Relaxed structures: Fm-3m ScN(100) on F-43m AlSb(100)

4 cells of ScN(100) on 2 of AlSb(100), with [01-1] along [001]; the film is strained by −3.2% and −3.2% in the plane and +1.7% along its normal. The learned potential PET-MAD placed the film on the substrate, for up to three pairs of terminations. DFT then relaxed up to 6 Å on each side of the interface, with the rest of the substrate held and the rest of the film rigid, and the same atoms of each slab alone.

The interface (16 Al, 40 N, 16 Sb and 40 Sc atoms), relaxed in r2SCAN+rVV10:
112
Lattice="4.3594 4.3594 0 -4.3594 4.3594 0 0 0 60.48" pbc="T T F"
Sb -1.899 4.371 7.649
Sb 1.915 4.372 7.644
Al 0.007 0.039 8.382
Al -2.176 2.189 9.23
Al -2.163 6.553 9.229
Sb 0.01 2.143 10.821
Sb 0.01 6.577 10.827
Al 0 0 12.36
Al 0 4.359 12.36
Sb -2.18 4.359 13.901
Sb 2.18 4.359 13.901
Al -2.18 2.18 15.442
Al 2.18 2.18 15.442
Sb 0 2.18 16.983
Sb 0 6.539 16.983
Al 0 0 18.525
Al 0 4.359 18.525
Sb -2.18 4.359 20.066
Sb 2.18 4.359 20.066
Al -2.18 2.18 21.607
Al 2.18 2.18 21.607
Sb 0 2.18 23.149
Sb 0 6.539 23.149
Al 0 0 24.69
Al 0 4.359 24.69
Sb -2.171 4.357 26.214
Sb 2.172 4.357 26.215
Al -2.178 6.536 27.758
Al 2.181 6.537 27.759
Sb 0.002 1.915 29.306
Sb 0.002 6.793 29.307
Al 0.006 4.353 30.247
N 0.008 4.352 32.118
Sc 0.008 2.129 32.379
Sc 0.008 6.574 32.38
N -2.172 2.172 32.529
Sc -2.227 4.352 32.489
Sc 2.243 4.352 32.488
N -2.172 6.531 32.529
N -4.351 4.352 32.552
Sc -2.171 2.172 34.696
N 0.008 2.188 34.724
Sc -4.351 4.352 34.731
N -2.156 4.351 34.677
N 2.173 4.351 34.677
Sc -2.172 6.531 34.696
N 0.008 6.515 34.724
Sc 0.008 4.351 34.772
N -2.171 2.172 37.014
Sc 0.008 2.169 36.992
N -4.351 4.351 36.989
Sc -2.175 4.351 37.012
N 0.008 4.351 36.969
Sc 2.192 4.351 37.012
N -2.171 6.531 37.014
Sc 0.008 6.534 36.992
Sc -2.171 2.172 39.278
N 0.008 2.172 39.278
Sc -4.351 4.351 39.278
N -2.171 4.351 39.278
Sc 0.008 4.351 39.278
N 2.188 4.351 39.278
Sc -2.171 6.531 39.278
N 0.008 6.531 39.278
N -2.171 2.172 41.568
Sc 0.008 2.172 41.568
N -4.351 4.351 41.568
Sc -2.171 4.351 41.568
N 0.008 4.351 41.568
Sc 2.188 4.351 41.568
N -2.171 6.531 41.568
Sc 0.008 6.531 41.568
Sc -2.171 2.172 43.857
N 0.008 2.172 43.857
Sc -4.351 4.351 43.857
N -2.171 4.351 43.857
Sc 0.008 4.351 43.857
N 2.188 4.351 43.857
Sc -2.171 6.531 43.857
N 0.008 6.531 43.857
N -2.171 2.172 46.146
Sc 0.008 2.172 46.146
N -4.351 4.351 46.146
Sc -2.171 4.351 46.146
N 0.008 4.351 46.146
Sc 2.188 4.351 46.146
N -2.171 6.531 46.146
Sc 0.008 6.531 46.146
Sc -2.171 2.172 48.436
N 0.008 2.172 48.436
Sc -4.351 4.351 48.436
N -2.171 4.351 48.436
Sc 0.008 4.351 48.436
N 2.188 4.351 48.436
Sc -2.171 6.531 48.436
N 0.008 6.531 48.436
N -2.171 2.172 50.696
Sc 0.011 2.171 50.68
N -4.351 4.352 50.696
Sc -2.169 4.351 50.68
N 0.009 4.352 50.696
Sc 2.19 4.351 50.68
N -2.171 6.532 50.696
Sc 0.011 6.531 50.68
N 0.01 2.172 52.92
Sc -4.35 4.35 52.896
Sc 0.009 4.349 52.896
N -2.17 4.351 52.92
N 2.189 4.351 52.92
Sc -2.171 6.529 52.896
N 0.01 6.531 52.92
Sc 2.189 6.529 52.896

The strained slab of Fm-3m ScN(100) alone (40 N and 40 Sc atoms), relaxed in r2SCAN+rVV10:
80
Lattice="4.3594 4.3594 0 -4.3594 4.3594 0 0 0 33.6" pbc="T T F"
N -2.171 2.171 6.56
Sc 0.009 2.17 6.561
Sc -2.171 4.35 6.561
N -4.351 4.351 6.56
N 0.009 4.351 6.56
Sc 2.188 4.35 6.561
N -2.171 6.53 6.56
Sc 0.009 6.529 6.561
Sc -2.171 2.17 8.791
N 0.009 2.171 8.785
Sc -4.351 4.35 8.791
N -2.171 4.35 8.784
Sc 0.009 4.35 8.792
N 2.188 4.35 8.784
Sc -2.171 6.53 8.791
N 0.009 6.53 8.785
N -2.171 2.171 11.071
Sc 0.009 2.17 11.071
N -4.351 4.35 11.071
Sc -2.171 4.35 11.071
N 0.009 4.35 11.071
Sc 2.188 4.35 11.071
N -2.171 6.53 11.071
Sc 0.009 6.53 11.071
Sc -2.171 2.17 13.346
N 0.009 2.171 13.346
Sc -4.351 4.35 13.346
N -2.171 4.35 13.346
Sc 0.009 4.35 13.346
N 2.188 4.35 13.346
Sc -2.171 6.53 13.346
N 0.009 6.53 13.346
N -2.171 2.17 15.635
Sc 0.009 2.171 15.635
N -4.351 4.35 15.635
Sc -2.171 4.35 15.635
N 0.009 4.35 15.635
Sc 2.188 4.35 15.635
N -2.171 6.53 15.635
Sc 0.009 6.53 15.635
Sc -2.171 2.17 17.924
N 0.009 2.171 17.924
Sc -4.351 4.35 17.924
N -2.171 4.35 17.924
Sc 0.009 4.35 17.924
N 2.188 4.35 17.924
Sc -2.171 6.53 17.924
N 0.009 6.53 17.924
N -2.171 2.17 20.214
Sc 0.009 2.171 20.214
N -4.351 4.35 20.214
Sc -2.171 4.35 20.214
N 0.009 4.35 20.214
Sc 2.188 4.35 20.214
N -2.171 6.53 20.214
Sc 0.009 6.53 20.214
Sc -2.171 2.17 22.503
N 0.009 2.171 22.503
Sc -4.351 4.35 22.503
N -2.171 4.35 22.503
Sc 0.009 4.35 22.503
N 2.188 4.35 22.503
Sc -2.171 6.53 22.503
N 0.009 6.53 22.503
Sc 0.011 2.17 24.748
Sc -2.169 4.35 24.748
Sc 2.191 4.35 24.748
Sc 0.011 6.53 24.748
N -2.171 2.171 24.764
N -4.351 4.351 24.764
N 0.009 4.351 24.764
N -2.171 6.53 24.764
N 0.01 2.171 26.987
Sc 0.009 4.348 26.964
N -2.17 4.35 26.987
N 2.19 4.35 26.987
Sc -2.17 6.528 26.964
N 0.01 6.53 26.987
Sc 2.189 6.528 26.964
Sc 0.009 8.708 26.964

The interface (16 Al, 40 N, 16 Sb and 40 Sc atoms), relaxed in r2SCAN+rVV10:
112
Lattice="4.3594 4.3594 0 -4.3594 4.3594 0 0 0 60.48" pbc="T T F"
Sb 2.084 4.363 6.719
Al 2.192 2.814 8.733
Al 2.196 5.917 8.727
Sb 0.013 2.181 10.129
Sb 0.017 6.556 10.122
Al -4.339 4.366 11.685
Al -0.022 4.369 11.673
Sb -2.18 4.359 13.213
Sb 2.18 4.359 13.213
Al -2.18 2.18 14.754
Al 2.18 2.18 14.754
Sb 0 2.18 16.296
Sb 0 6.539 16.296
Al 0 0 17.837
Al 0 4.359 17.837
Sb -2.18 4.359 19.378
Sb 2.18 4.359 19.378
Al -2.18 2.18 20.92
Al 2.18 2.18 20.92
Sb 0 2.18 22.461
Sb 0 6.539 22.461
Al 0 0 24.002
Al 0 4.359 24.002
Sb -2.18 4.359 25.544
Sb 2.18 4.359 25.544
Al -2.181 2.221 27.071
Al -2.179 6.491 27.085
Sb -0.012 2.122 28.615
Sb 0.011 6.48 28.619
Al 0.685 4.276 30.058
Al 3.687 4.279 30.061
Sb -2.189 4.838 31.193
Sc -0.049 0.351 33.423
Sc -2.192 2.501 33.374
Sc 2.167 2.567 33.358
N -2.192 4.703 33.379
Sc 0.024 4.71 33.424
N -0.011 2.526 33.462
N 2.167 4.719 33.45
N -0.014 6.885 33.461
N -0.007 0.348 35.64
Sc -0.011 2.53 35.646
N -0.018 4.708 35.64
Sc -0.014 6.889 35.646
N -2.192 2.538 35.651
N 2.167 2.523 35.657
Sc -2.192 4.711 35.664
Sc 2.167 4.708 35.671
Sc -0.012 0.349 37.94
Sc -2.192 2.53 37.929
N -0.013 2.528 37.946
Sc 2.167 2.528 37.929
N -2.192 4.708 37.924
Sc -0.013 4.708 37.94
N 2.167 4.709 37.93
N -0.012 6.887 37.946
N -0.012 0.349 40.213
N -2.192 2.529 40.213
Sc -0.012 2.529 40.213
N 2.167 2.529 40.213
Sc -2.192 4.708 40.213
N -0.012 4.708 40.213
Sc 2.167 4.708 40.213
Sc -0.012 6.888 40.213
Sc -0.012 0.349 42.503
Sc -2.192 2.529 42.503
N -0.012 2.529 42.503
Sc 2.167 2.529 42.503
N -2.192 4.708 42.503
Sc -0.012 4.708 42.503
N 2.167 4.708 42.503
N -0.012 6.888 42.503
N -0.012 0.349 44.792
N -2.192 2.529 44.792
Sc -0.012 2.529 44.792
N 2.167 2.529 44.792
Sc -2.192 4.708 44.792
N -0.012 4.708 44.792
Sc 2.167 4.708 44.792
Sc -0.012 6.888 44.792
Sc -0.012 0.349 47.081
Sc -2.192 2.529 47.081
N -0.012 2.529 47.081
Sc 2.167 2.529 47.081
N -2.192 4.708 47.081
Sc -0.012 4.708 47.081
N 2.167 4.708 47.081
N -0.012 6.888 47.081
N -0.012 0.349 49.371
N -2.192 2.529 49.371
Sc -0.012 2.529 49.371
N 2.167 2.529 49.371
Sc -2.192 4.708 49.371
N -0.012 4.708 49.371
Sc 2.167 4.708 49.371
Sc -0.012 6.888 49.371
Sc -0.01 0.348 51.615
Sc -2.19 2.528 51.615
N -0.012 2.529 51.631
Sc 2.17 2.528 51.615
N -2.192 4.709 51.631
Sc -0.01 4.708 51.615
N 2.168 4.709 51.631
N -0.012 6.888 51.631
Sc -0.012 2.527 53.831
Sc -2.191 4.706 53.831
Sc 2.168 4.706 53.831
Sc -0.012 6.886 53.831
N -0.011 0.349 53.855
N -2.191 2.529 53.855
N 2.169 2.529 53.855
N -0.011 4.708 53.855
